Relaxed crystal structures

SrCrF4 (I4/mcm), relaxed in r2SCAN+U:
{"group": "I4/mcm", "cell": {"a": 5.688, "c": 10.878}, "sites": [["Sr", "4a", 0, 0, -0.25], ["Cr", "4d", 0, 0.5, 0.5], ["F", "16l", 0.1759, 0.6759, 0.126]]}

CrHfF6 (I4/mmm), relaxed in r2SCAN+U:
{"group": "I4/mmm", "cell": {"a": 5.682, "c": 8.569}, "sites": [["Cr", "2a", 0, 0, 0], ["Hf", "2b", 0, 0, 0.5], ["F", "4e", 0, 0, 0.2693], ["F", "8h", 0.2495, 0.2495, 0]]}

ScCrF6 (Imma), relaxed in r2SCAN+U:
{"group": "Imma", "cell": {"a": 7.614, "b": 7.27, "c": 10.548}, "sites": [["Cr", "4a", 0, 0, 0], ["Sc", "4c", 0.25, 0.25, 0.25], ["F", "4e", 0, 0.25, -0.0577], ["F", "4e", 0, 0.25, 0.3131], ["F", "16j", 0.1766, 0.0584, 0.1221]]}

CrTiF6 (Imma), relaxed in r2SCAN+U:
{"group": "Imma", "cell": {"a": 7.315, "b": 7.274, "c": 10.38}, "sites": [["Cr", "4a", 0, 0, 0], ["Ti", "4c", 0.25, 0.25, 0.25], ["F", "4e", 0, 0.25, -0.0578], ["F", "4e", 0, 0.25, 0.3203], ["F", "16j", 0.1847, 0.0564, 0.1246]]}

InCrF6 (Imma), relaxed in r2SCAN+U:
{"group": "Imma", "cell": {"a": 7.733, "b": 7.325, "c": 10.647}, "sites": [["Cr", "4a", 0, 0, 0], ["In", "4c", 0.25, 0.25, 0.25], ["F", "4e", 0, 0.25, -0.0525], ["F", "4e", 0, 0.25, 0.3202], ["F", "16j", 0.175, 0.0518, 0.1216]]}

Be2Cr3F13 (R-3m), relaxed in r2SCAN+U:
{"group": "R-3m", "cell": {"a": 7.153, "c": 23.357}, "sites": [["Cr", "9e", 0.5, 0, 0], ["Be", "6c", 0, 0, 0.4347], ["F", "3b", 0, 0, 0.5], ["F", "18h", 0.4506, 0.5494, 0.0775], ["F", "18h", 0.2072, 0.7928, -0.0184]]}

CrTaF7 (C2/c), relaxed in r2SCAN+U:
{"group": "I2/a", "cell": {"a": 11.757, "b": 7.06, "c": 7.42, "beta": 91.62}, "sites": [["Cr", "4d", 0.25, 0.25, 0.25], ["Ta", "4b", 0.5, 0.5, 0], ["F", "4e", 0.25, 0.1737, 0], ["F", "8f", 0.39, 0.4551, 0.1817], ["F", "8f", 0.3835, 0.4437, -0.1817], ["F", "8f", 0.4598, 0.7571, -0.0073]]}

CrPaF7 (Imma), relaxed in r2SCAN+U:
{"group": "Imma", "cell": {"a": 7.513, "b": 11.932, "c": 7.36}, "sites": [["Cr", "4c", 0.25, 0.25, 0.25], ["Pa", "4a", 0, 0, 0], ["F", "4e", 0, 0.25, 0.3144], ["F", "8h", 0, 0.0482, 0.7313], ["F", "16j", 0.1996, 0.1343, 0.0721]]}
